Relaxed crystal structures

PbY2I2 (R-3m), relaxed in r2SCAN+rVV10:
{"group": "R-3m", "cell": {"a": 4.389, "c": 31.817}, "sites": [["Pb", "3a", 0, 0, 0], ["Y", "6c", 0, 0, 0.3866], ["I", "6c", 0, 0, 0.2198]]}

PbCuO2Cl (Cmcm), relaxed in r2SCAN+rVV10:
{"group": "Cmcm", "cell": {"a": 5.465, "b": 11.973, "c": 5.308}, "sites": [["Pb", "4c", 0, 0.1296, 0.25], ["Cu", "4c", 0, 0.4903, 0.25], ["O", "8e", 0.2724, 0, 0], ["Cl", "4c", 0, 0.7509, 0.25]]}

BaSrPb2O6 (Pmc21), relaxed in r2SCAN+rVV10:
{"group": "Pmc2_1", "cell": {"a": 8.457, "b": 5.964, "c": 6.002}, "sites": [["Ba", "2a", 0, 0.2422, 0], ["Sr", "2b", 0.5, 0.2564, 0.0702], ["Pb", "4c", 0.2551, 0.2496, 0.5295], ["O", "2a", 0, 0.3139, 0.5358], ["O", "2b", 0.5, 0.159, 0.4933], ["O", "4c", 0.2187, 0.0415, 0.2375], ["O", "4c", 0.3015, 0.4613, 0.8156]]}
